Relaxed structures from a DFT study of Ge on Al's site at the 1/2⟨110⟩ edge dislocation in Al (Fm-3m)

They can include metastable forms and reference structures, such as a clean host or a free molecule. Learned potentials proposed many of the starting structures, and made any amorphous part.

The defect in the dipole's cell (Al743Ge), relaxed in PBEsol with the first 502 atoms held:
744
Lattice="44.2214 0 0 0.0733 27.8419 2.4589 0 0 9.8355" pbc="T T T"
Al 5.705 1.381 0.748
Al 17.616 1.38 0.744
Al 8.663 1.494 0.717
Al 11.652 1.538 0.703
Al 14.649 1.497 0.713
Al 41.128 0.952 0.814
Al 44.054 1.094 0.795
Al 2.763 1.239 0.775
Al 20.571 1.227 0.774
Al 29.549 7.71 0.784
Al 32.38 7.662 0.786
Al 35.214 7.672 0.785
Al 38.047 7.735 0.78
Al 26.724 7.805 0.781
Al 40.875 7.838 0.775
Al 23.913 7.932 0.781
Al 43.688 7.966 0.775
Al 2.254 8.104 0.787
Al 21.132 8.079 0.795
Al 18.395 8.247 0.841
Al 4.997 8.258 0.827
Al 7.69 8.405 0.917
Al 15.707 8.394 0.939
Al 10.361 8.413 1.019
Al 13.035 8.398 1.031
Al 7.086 3.719 1.524
Al 16.238 3.718 1.517
Al 10.112 3.793 1.476
Al 13.195 3.79 1.47
Al 39.597 3.172 1.621
Al 42.499 3.298 1.605
Al 1.188 3.435 1.587
Al 22.164 3.411 1.589
Al 4.118 3.578 1.564
Al 19.221 3.568 1.561
Al 30.992 10.008 1.591
Al 33.796 9.988 1.591
Al 36.602 10.023 1.591
Al 28.193 10.083 1.593
Al 39.405 10.11 1.591
Al 25.406 10.202 1.598
Al 42.198 10.234 1.595
Al 0.751 10.38 1.605
Al 22.637 10.352 1.61
Al 3.505 10.539 1.625
Al 19.889 10.521 1.634
Al 41.995 17.297 1.618
Al 0.529 17.454 1.637
Al 3.306 17.599 1.646
Al 20.097 17.596 1.641
Al 6.101 17.719 1.649
Al 17.312 17.719 1.646
Al 8.904 17.8 1.65
Al 11.71 17.828 1.65
Al 14.514 17.8 1.649
Al 6.241 10.697 1.658
Al 17.155 10.689 1.668
Al 8.977 10.79 1.696
Al 11.7 10.8 1.716
Al 14.421 10.78 1.704
Al 11.655 6.036 2.095
Al 8.524 6.027 2.199
Al 14.783 6.018 2.173
Al 5.454 5.922 2.335
Al 17.883 5.912 2.322
Al 32.364 5.342 2.441
Al 29.497 5.393 2.436
Al 35.23 5.352 2.439
Al 38.097 5.42 2.431
Al 26.625 5.492 2.425
Al 40.967 5.527 2.42
Al 23.745 5.62 2.411
Al 43.842 5.652 2.407
Al 2.512 5.784 2.388
Al 20.845 5.761 2.386
Al 37.968 12.394 2.403
Al 40.745 12.508 2.413
Al 43.51 12.657 2.426
Al 2.047 12.819 2.445
Al 21.346 12.799 2.448
Al 1.468 26.739 2.443
Al 4.394 26.88 2.424
Al 19.069 26.879 2.423
Al 7.321 27.003 2.404
Al 16.133 27.007 2.401
Al 4.802 12.976 2.467
Al 18.598 12.964 2.473
Al 7.563 13.094 2.491
Al 10.326 13.146 2.512
Al 13.083 13.143 2.515
Al 15.841 13.085 2.497
Al 43.249 19.729 2.456
Al 1.818 19.867 2.466
Al 4.633 19.992 2.464
Al 18.784 19.995 2.46
Al 7.463 20.091 2.46
Al 10.297 20.148 2.455
Al 13.13 20.15 2.454
Al 15.961 20.096 2.456
Al 42.76 26.595 2.463
Al 1.297 1.166 3.244
Al 4.233 1.311 3.221
Al 19.095 1.305 3.219
Al 7.181 1.444 3.191
Al 16.135 1.446 3.186
Al 10.153 1.526 3.166
Al 13.155 1.528 3.164
Al 30.964 7.679 3.245
Al 33.797 7.66 3.245
Al 36.631 7.697 3.241
Al 28.135 7.753 3.241
Al 39.463 7.782 3.236
Al 25.316 7.866 3.239
Al 42.284 7.9 3.233
Al 0.865 8.034 3.237
Al 22.517 8.003 3.244
Al 42.077 14.936 3.246
Al 42.591 1.023 3.263
Al 3.632 8.179 3.261
Al 19.757 8.16 3.271
Al 6.349 8.34 3.325
Al 17.047 8.333 3.343
Al 0.611 15.098 3.266
Al 20.027 15.244 3.281
Al 3.373 15.255 3.282
Al 6.145 15.385 3.292
Al 17.263 15.379 3.293
Al 8.927 15.467 3.3
Al 11.709 15.494 3.305
Al 14.488 15.464 3.302
Al 0.233 22.114 3.297
Al 3.112 22.243 3.283
Al 5.983 22.359 3.272
Al 8.851 22.444 3.263
Al 14.583 22.448 3.261
Al 17.453 22.364 3.269
Al 11.717 22.477 3.258
Al 9.027 8.428 3.433
Al 11.697 8.394 3.499
Al 14.37 8.41 3.452
Al 11.652 3.796 3.923
Al 2.65 3.506 4.036
Al 20.697 3.488 4.035
Al 17.735 3.647 4
Al 5.596 3.651 4.005
Al 8.59 3.769 3.958
Al 14.726 3.768 3.95
Al 32.394 9.991 4.05
Al 35.199 9.999 4.049
Al 38.005 10.061 4.05
Al 38.147 3.118 4.088
Al 41.047 3.233 4.072
Al 23.627 3.337 4.059
Al 43.952 3.366 4.055
Al 29.592 10.04 4.051
Al 26.798 10.138 4.054
Al 40.803 10.168 4.051
Al 24.019 10.274 4.062
Al 43.587 10.305 4.057
Al 21.261 10.434 4.079
Al 2.13 10.458 4.072
Al 4.874 10.62 4.099
Al 18.521 10.609 4.109
Al 15.787 10.747 4.146
Al 7.609 10.757 4.136
Al 43.371 17.377 4.088
Al 1.915 17.529 4.102
Al 4.702 17.663 4.107
Al 18.706 17.662 4.103
Al 7.502 17.765 4.108
Al 10.307 17.821 4.109
Al 13.113 17.821 4.108
Al 15.914 17.766 4.107
Al 42.873 24.327 4.119
Al 1.567 24.467 4.101
Al 4.472 24.598 4.084
Al 18.979 24.6 4.082
Al 7.372 24.71 4.068
Al 16.072 24.715 4.065
Al 10.271 24.779 4.057
Al 13.17 24.782 4.056
Al 10.341 10.801 4.169
Al 13.059 10.794 4.173
Al 10.096 6.039 4.586
Al 13.213 6.032 4.57
Al 6.968 5.985 4.738
Al 16.353 5.978 4.715
Al 19.376 5.836 4.822
Al 3.973 5.853 4.828
Al 11.724 27.094 4.846
Al 33.797 5.339 4.899
Al 28.062 5.438 4.89
Al 36.663 5.38 4.894
Al 39.532 5.47 4.885
Al 25.187 5.554 4.878
Al 42.403 5.588 4.873
Al 1.063 5.718 4.858
Al 22.299 5.689 4.859
Al 39.358 12.445 4.867
Al 42.129 12.58 4.878
Al 0.669 12.738 4.894
Al 22.72 12.714 4.894
Al 3.424 12.899 4.914
Al 19.973 12.884 4.919
Al 6.181 13.042 4.938
Al 17.221 13.032 4.944
Al 41.868 19.656 4.902
Al 0.419 19.799 4.922
Al 3.223 19.931 4.925
Al 6.047 20.046 4.921
Al 17.374 20.05 4.917
Al 8.88 20.126 4.916
Al 14.546 20.129 4.914
Al 11.713 20.156 4.913
Al 41.292 26.522 4.933
Al 44.226 26.667 4.911
Al 2.931 26.811 4.892
Al 5.857 26.946 4.872
Al 17.601 26.947 4.871
Al 8.787 27.05 4.854
Al 14.664 27.054 4.852
Al 8.945 13.128 4.961
Al 14.462 13.121 4.967
Al 11.705 13.151 4.976
Al 8.663 1.494 5.635
Al 11.652 1.538 5.621
Al 14.649 1.497 5.631
Al 41.128 0.952 5.732
Al 44.054 1.094 5.713
Al 2.763 1.239 5.692
Al 20.571 1.227 5.692
Al 5.705 1.381 5.666
Al 17.616 1.38 5.662
Al 29.549 7.71 5.702
Al 32.38 7.662 5.704
Al 35.214 7.672 5.702
Al 38.047 7.735 5.698
Al 26.724 7.805 5.698
Al 40.875 7.838 5.693
Al 23.913 7.932 5.698
Al 43.688 7.966 5.693
Al 2.254 8.104 5.704
Al 21.132 8.079 5.712
Al 4.997 8.258 5.745
Al 40.7 14.858 5.694
Al 43.454 15.017 5.716
Al 1.99 15.178 5.734
Al 21.405 15.164 5.73
Al 4.758 15.325 5.746
Al 18.647 15.317 5.747
Al 1.674 22.179 5.749
Al 4.548 22.304 5.736
Al 18.89 22.308 5.734
Al 7.418 22.407 5.726
Al 16.018 22.412 5.723
Al 10.284 22.468 5.719
Al 13.15 22.47 5.718
Al 18.395 8.247 5.759
Al 7.69 8.405 5.835
Al 7.536 15.433 5.756
Al 15.876 15.428 5.757
Al 10.318 15.488 5.762
Al 13.099 15.486 5.763
Al 43.008 22.048 5.767
Al 10.361 8.413 5.937
Al 13.035 8.397 5.948
Al 15.707 8.394 5.856
Al 7.086 3.719 6.442
Al 16.238 3.718 6.435
Al 10.112 3.792 6.393
Al 13.195 3.789 6.388
Al 39.597 3.172 6.539
Al 42.499 3.298 6.522
Al 1.188 3.435 6.505
Al 22.164 3.411 6.507
Al 4.118 3.578 6.481
Al 19.221 3.568 6.479
Al 30.992 10.008 6.509
Al 33.796 9.988 6.508
Al 36.602 10.023 6.508
Al 28.193 10.083 6.511
Al 39.405 10.11 6.509
Al 25.406 10.202 6.516
Al 42.198 10.234 6.512
Al 0.751 10.38 6.522
Al 22.637 10.352 6.528
Al 3.505 10.539 6.543
Al 41.995 17.297 6.536
Al 5.922 24.658 6.534
Al 17.525 24.662 6.532
Al 8.822 24.752 6.52
Al 11.72 24.79 6.514
Al 14.621 24.756 6.518
Al 19.889 10.521 6.552
Al 6.241 10.697 6.576
Al 17.155 10.689 6.586
Al 8.977 10.79 6.614
Al 11.7 10.8 6.634
Al 14.421 10.78 6.622
Al 0.529 17.454 6.555
Al 3.306 17.599 6.564
Al 20.097 17.596 6.559
Al 6.101 17.719 6.567
Al 17.312 17.719 6.564
Al 8.904 17.8 6.567
Al 11.71 17.828 6.567
Al 14.514 17.8 6.566
Al 0.112 24.398 6.568
Al 3.02 24.534 6.551
Al 11.655 6.036 7.013
Al 8.525 6.027 7.116
Al 14.782 6.018 7.09
Al 17.883 5.912 7.24
Al 38.097 5.42 7.349
Al 26.625 5.492 7.343
Al 40.967 5.527 7.338
Al 23.745 5.62 7.328
Al 43.842 5.652 7.325
Al 2.512 5.784 7.306
Al 20.845 5.761 7.304
Al 5.454 5.922 7.253
Al 37.968 12.394 7.321
Al 40.745 12.508 7.331
Al 43.51 12.657 7.344
Al 4.394 26.88 7.342
Al 19.069 26.879 7.341
Al 7.321 27.003 7.321
Al 16.133 27.007 7.319
Al 10.255 27.081 7.307
Al 13.195 27.084 7.307
Al 32.364 5.342 7.358
Al 29.497 5.393 7.354
Al 35.23 5.352 7.356
Al 2.047 12.819 7.362
Al 21.346 12.799 7.365
Al 4.802 12.976 7.385
Al 18.598 12.964 7.391
Al 7.563 13.094 7.408
Al 10.326 13.146 7.43
Al 13.083 13.143 7.433
Al 15.841 13.085 7.415
Al 43.249 19.729 7.374
Al 1.818 19.867 7.383
Al 4.633 19.992 7.382
Al 18.784 19.995 7.377
Al 7.463 20.091 7.377
Al 10.297 20.148 7.373
Al 13.13 20.15 7.372
Al 15.961 20.096 7.374
Al 42.76 26.595 7.38
Al 1.468 26.739 7.361
Al 4.233 1.311 8.139
Al 19.095 1.305 8.136
Al 7.181 1.444 8.108
Al 16.135 1.446 8.104
Al 10.153 1.526 8.083
Al 13.154 1.528 8.081
Al 42.591 1.023 8.18
Al 1.297 1.166 8.161
Al 30.964 7.68 8.162
Al 33.797 7.66 8.162
Al 36.631 7.697 8.159
Al 28.135 7.753 8.158
Al 39.463 7.782 8.153
Al 25.316 7.866 8.156
Al 42.284 7.9 8.15
Al 0.865 8.034 8.155
Al 22.518 8.003 8.161
Al 3.632 8.179 8.178
Al 19.757 8.159 8.188
Al 6.349 8.34 8.242
Al 42.077 14.936 8.164
Al 0.611 15.098 8.184
Al 20.027 15.244 8.198
Al 3.373 15.255 8.199
Al 6.145 15.385 8.21
Al 17.263 15.379 8.211
Al 8.927 15.467 8.218
Al 11.709 15.494 8.223
Al 14.488 15.464 8.22
Al 0.233 22.114 8.215
Al 3.112 22.243 8.201
Al 5.983 22.359 8.19
Al 8.851 22.444 8.18
Al 14.583 22.448 8.178
Al 17.453 22.364 8.187
Al 11.717 22.477 8.176
Al 17.047 8.334 8.26
Al 9.026 8.428 8.35
Al 11.697 8.394 8.416
Al 14.37 8.41 8.369
Al 11.652 3.796 8.841
Al 17.735 3.647 8.917
Al 5.597 3.651 8.922
Al 8.59 3.769 8.875
Al 14.726 3.768 8.867
Al 38.147 3.118 9.005
Al 41.047 3.233 8.989
Al 23.627 3.337 8.976
Al 43.952 3.366 8.972
Al 2.649 3.506 8.953
Al 20.697 3.488 8.953
Al 29.592 10.04 8.968
Al 32.394 9.991 8.967
Al 35.199 9.999 8.967
Al 26.798 10.138 8.971
Al 38.005 10.061 8.967
Al 40.803 10.168 8.969
Al 24.019 10.274 8.979
Al 43.587 10.305 8.975
Al 21.261 10.434 8.996
Al 2.13 10.458 8.99
Al 4.874 10.62 9.017
Al 18.522 10.609 9.026
Al 43.371 17.377 9.005
Al 1.915 17.529 9.019
Al 4.702 17.663 9.024
Al 18.706 17.662 9.021
Al 7.502 17.765 9.025
Al 10.307 17.821 9.026
Al 13.113 17.821 9.025
Al 15.914 17.766 9.024
Al 42.874 24.327 9.037
Al 1.567 24.467 9.018
Al 4.472 24.598 9.001
Al 18.979 24.6 8.999
Al 7.372 24.71 8.985
Al 16.072 24.715 8.983
Al 10.271 24.779 8.975
Al 13.17 24.782 8.974
Al 15.787 10.747 9.063
Al 7.609 10.757 9.053
Al 10.341 10.801 9.086
Al 13.059 10.794 9.09
Al 10.095 6.039 9.503
Al 13.213 6.032 9.488
Al 16.352 5.978 9.631
Al 19.376 5.836 9.739
Al 3.973 5.853 9.745
Al 6.968 5.985 9.654
Al 33.797 5.339 9.816
Al 28.062 5.438 9.807
Al 36.663 5.38 9.811
Al 39.532 5.47 9.802
Al 25.187 5.554 9.795
Al 42.403 5.588 9.79
Al 1.063 5.718 9.775
Al 22.299 5.689 9.777
Al 39.358 12.445 9.784
Al 42.129 12.58 9.795
Al 0.669 12.738 9.811
Al 22.72 12.714 9.812
Al 3.424 12.899 9.832
Al 19.973 12.884 9.837
Al 41.868 19.656 9.819
Al 0.419 19.799 9.839
Al 3.223 19.932 9.842
Al 6.047 20.046 9.838
Al 17.374 20.05 9.834
Al 8.88 20.126 9.833
Al 14.546 20.129 9.831
Al 11.713 20.156 9.83
Al 44.226 26.667 9.828
Al 2.931 26.811 9.81
Al 5.857 26.946 9.79
Al 17.601 26.948 9.788
Al 8.787 27.05 9.771
Al 11.724 27.094 9.764
Al 14.664 27.054 9.77
Al 6.181 13.042 9.855
Al 17.221 13.032 9.861
Al 8.945 13.128 9.878
Al 14.462 13.122 9.884
Al 11.705 13.151 9.893
Al 41.292 26.522 9.85
Al 40.7 14.858 10.611
Al 43.454 15.017 10.633
Al 21.405 15.164 10.648
Al 7.418 22.407 10.643
Al 16.018 22.412 10.64
Al 10.284 22.468 10.636
Al 13.15 22.47 10.635
Al 1.99 15.178 10.651
Al 4.758 15.325 10.664
Al 18.647 15.317 10.664
Al 7.536 15.433 10.673
Al 15.876 15.428 10.674
Al 10.318 15.488 10.68
Al 13.099 15.486 10.681
Al 43.008 22.048 10.684
Al 1.674 22.179 10.666
Al 4.548 22.304 10.654
Al 18.89 22.308 10.651
Al 17.525 24.662 11.449
Al 8.822 24.751 11.437
Al 11.72 24.79 11.431
Al 14.621 24.756 11.435
Al 0.112 24.398 11.485
Al 3.02 24.534 11.468
Al 5.922 24.658 11.452
Al 10.255 27.081 12.225
Al 13.195 27.084 12.224
Al 32.329 0.723 0.846
Al 35.27 0.743 0.846
Al 29.396 0.79 0.836
Al 38.204 0.829 0.834
Al 26.456 0.92 0.818
Al 23.517 1.07 0.797
Al 31.073 17.024 1.532
Al 33.795 17.004 1.527
Al 33.797 3.026 1.641
Al 27.998 3.137 1.626
Al 30.899 3.05 1.638
Al 36.697 3.075 1.635
Al 25.086 3.266 1.609
Al 36.521 17.027 1.552
Al 28.341 17.105 1.571
Al 39.256 17.137 1.588
Al 25.609 17.273 1.604
Al 22.863 17.442 1.628
Al 32.466 19.396 2.22
Al 35.133 19.381 2.248
Al 29.787 19.416 2.284
Al 37.8 19.423 2.345
Al 32.404 12.325 2.395
Al 35.186 12.331 2.397
Al 29.627 12.376 2.401
Al 26.855 12.481 2.41
Al 24.095 12.63 2.425
Al 27.103 19.548 2.393
Al 40.498 19.578 2.422
Al 24.368 19.715 2.442
Al 22.008 26.728 2.444
Al 21.591 19.865 2.459
Al 30.886 26.289 2.516
Al 33.887 26.278 2.53
Al 36.873 26.34 2.519
Al 27.907 26.421 2.496
Al 39.822 26.453 2.487
Al 24.953 26.571 2.467
Al 22.045 1.148 3.245
Al 31.038 14.688 3.191
Al 33.794 14.662 3.185
Al 36.556 14.692 3.201
Al 28.281 14.769 3.213
Al 39.32 14.789 3.224
Al 25.527 14.91 3.236
Al 30.862 0.749 3.299
Al 33.799 0.721 3.307
Al 27.927 0.849 3.286
Al 36.737 0.778 3.3
Al 39.667 0.888 3.283
Al 24.987 0.993 3.267
Al 22.78 15.08 3.261
Al 26.138 21.961 3.341
Al 41.554 21.98 3.324
Al 23.215 22.108 3.3
Al 20.327 22.245 3.282
Al 38.583 21.846 3.398
Al 29.176 21.823 3.466
Al 32.364 21.772 3.586
Al 35.494 21.771 3.558
Al 32.434 17.018 3.986
Al 35.156 17.007 3.997
Al 29.711 17.063 4.007
Al 37.89 17.07 4.029
Al 26.976 17.183 4.046
Al 32.349 3.028 4.1
Al 35.246 3.041 4.098
Al 29.449 3.087 4.092
Al 26.543 3.197 4.077
Al 40.625 17.216 4.064
Al 24.239 17.359 4.076
Al 21.482 17.522 4.095
Al 39.934 24.184 4.146
Al 24.823 24.31 4.125
Al 21.893 24.46 4.101
Al 30.819 24.025 4.199
Al 33.913 24.014 4.222
Al 36.961 24.063 4.195
Al 27.785 24.151 4.157
Al 31.118 19.418 4.692
Al 33.795 19.404 4.678
Al 36.464 19.38 4.753
Al 28.445 19.46 4.808
Al 39.143 19.497 4.849
Al 30.932 5.359 4.898
Al 31.015 12.344 4.856
Al 33.795 12.321 4.854
Al 28.24 12.422 4.864
Al 36.577 12.356 4.859
Al 25.474 12.552 4.876
Al 25.741 19.634 4.88
Al 22.985 19.793 4.912
Al 20.192 19.933 4.919
Al 26.432 26.492 4.94
Al 23.48 26.65 4.915
Al 20.538 26.805 4.892
Al 29.398 26.348 4.962
Al 32.382 26.275 4.982
Al 35.382 26.298 4.986
Al 38.349 26.391 4.963
Al 32.417 14.667 5.644
Al 26.458 0.917 5.735
Al 23.517 1.069 5.715
Al 29.66 14.719 5.659
Al 35.174 14.67 5.651
Al 37.939 14.733 5.672
Al 26.902 14.832 5.683
Al 24.153 14.994 5.707
Al 21.77 22.179 5.748
Al 32.33 0.723 5.765
Al 35.27 0.741 5.764
Al 29.393 0.792 5.753
Al 38.202 0.828 5.751
Al 27.637 21.884 5.842
Al 40.081 21.912 5.81
Al 24.67 22.036 5.773
Al 37.047 21.796 5.932
Al 30.778 21.793 6.009
Al 33.917 21.775 6.046
Al 33.792 17.01 6.446
Al 27.997 3.138 6.543
Al 25.086 3.265 6.526
Al 31.075 17.032 6.451
Al 36.52 17.029 6.471
Al 28.343 17.109 6.486
Al 39.256 17.137 6.506
Al 25.609 17.271 6.521
Al 22.864 17.442 6.546
Al 20.435 24.533 6.549
Al 30.899 3.049 6.557
Al 33.797 3.026 6.559
Al 36.698 3.074 6.553
Al 29.293 24.077 6.63
Al 38.453 24.116 6.628
Al 26.304 24.228 6.599
Al 41.408 24.256 6.59
Al 23.356 24.386 6.571
Al 32.364 24.021 6.674
Al 35.442 24.028 6.671
Al 32.448 19.423 7.131
Al 29.784 19.414 7.214
Al 35.121 19.389 7.162
Al 32.404 12.326 7.313
Al 35.186 12.331 7.315
Al 29.627 12.377 7.318
Al 26.856 12.481 7.328
Al 24.095 12.63 7.343
Al 37.796 19.424 7.264
Al 27.097 19.544 7.307
Al 40.497 19.578 7.34
Al 24.367 19.715 7.359
Al 21.592 19.865 7.377
Al 30.884 26.308 7.43
Al 33.884 26.277 7.448
Al 36.869 26.336 7.435
Al 27.915 26.414 7.412
Al 39.822 26.453 7.406
Al 24.956 26.569 7.386
Al 22.009 26.727 7.362
Al 31.039 14.688 8.108
Al 33.794 14.664 8.104
Al 36.555 14.694 8.119
Al 28.28 14.768 8.13
Al 39.32 14.789 8.142
Al 30.861 0.745 8.219
Al 33.799 0.721 8.224
Al 36.738 0.779 8.218
Al 27.926 0.851 8.202
Al 39.667 0.887 8.2
Al 24.988 0.992 8.184
Al 22.045 1.148 8.163
Al 25.527 14.908 8.153
Al 22.779 15.079 8.179
Al 41.554 21.98 8.24
Al 23.215 22.109 8.218
Al 20.327 22.245 8.199
Al 38.584 21.847 8.318
Al 26.135 21.957 8.253
Al 29.16 21.821 8.368
Al 32.389 21.794 8.505
Al 35.483 21.776 8.46
Al 32.432 17.027 8.903
Al 35.153 17.013 8.913
Al 29.711 17.057 8.927
Al 37.887 17.071 8.947
Al 32.348 3.03 9.017
Al 35.246 3.042 9.016
Al 29.449 3.088 9.009
Al 26.543 3.199 8.995
Al 26.975 17.182 8.963
Al 40.624 17.216 8.981
Al 24.238 17.357 8.994
Al 21.482 17.521 9.012
Al 24.827 24.307 9.042
Al 21.893 24.461 9.018
Al 30.814 24.045 9.09
Al 27.794 24.148 9.076
Al 36.954 24.06 9.108
Al 39.936 24.184 9.065
Al 33.914 24.02 9.151
Al 31.112 19.438 9.633
Al 33.782 19.419 9.592
Al 28.435 19.448 9.721
Al 36.456 19.384 9.668
Al 30.931 5.361 9.816
Al 31.015 12.343 9.772
Al 33.795 12.32 9.771
Al 28.239 12.422 9.781
Al 36.577 12.355 9.776
Al 25.474 12.551 9.794
Al 39.14 19.497 9.766
Al 25.735 19.632 9.8
Al 22.984 19.793 9.83
Al 20.19 19.933 9.836
Al 23.481 26.648 9.831
Al 20.538 26.805 9.81
Al 29.397 26.348 9.884
Al 32.38 26.271 9.904
Al 35.384 26.299 9.905
Al 38.348 26.389 9.879
Al 26.434 26.49 9.857
Al 29.658 14.714 10.577
Al 32.416 14.665 10.56
Al 35.175 14.669 10.568
Al 37.94 14.732 10.589
Al 26.902 14.832 10.601
Al 24.154 14.994 10.625
Al 40.083 21.911 10.727
Al 24.669 22.036 10.691
Al 21.768 22.178 10.666
Al 37.044 21.797 10.846
Al 27.611 21.876 10.754
Ge 30.755 21.855 10.889
Al 33.962 21.767 10.985
Al 38.451 24.115 11.542
Al 26.298 24.23 11.517
Al 41.41 24.256 11.509
Al 23.355 24.385 11.487
Al 20.434 24.533 11.468
Al 32.379 24.007 11.597
Al 35.454 24.034 11.597
Al 29.27 24.084 11.556
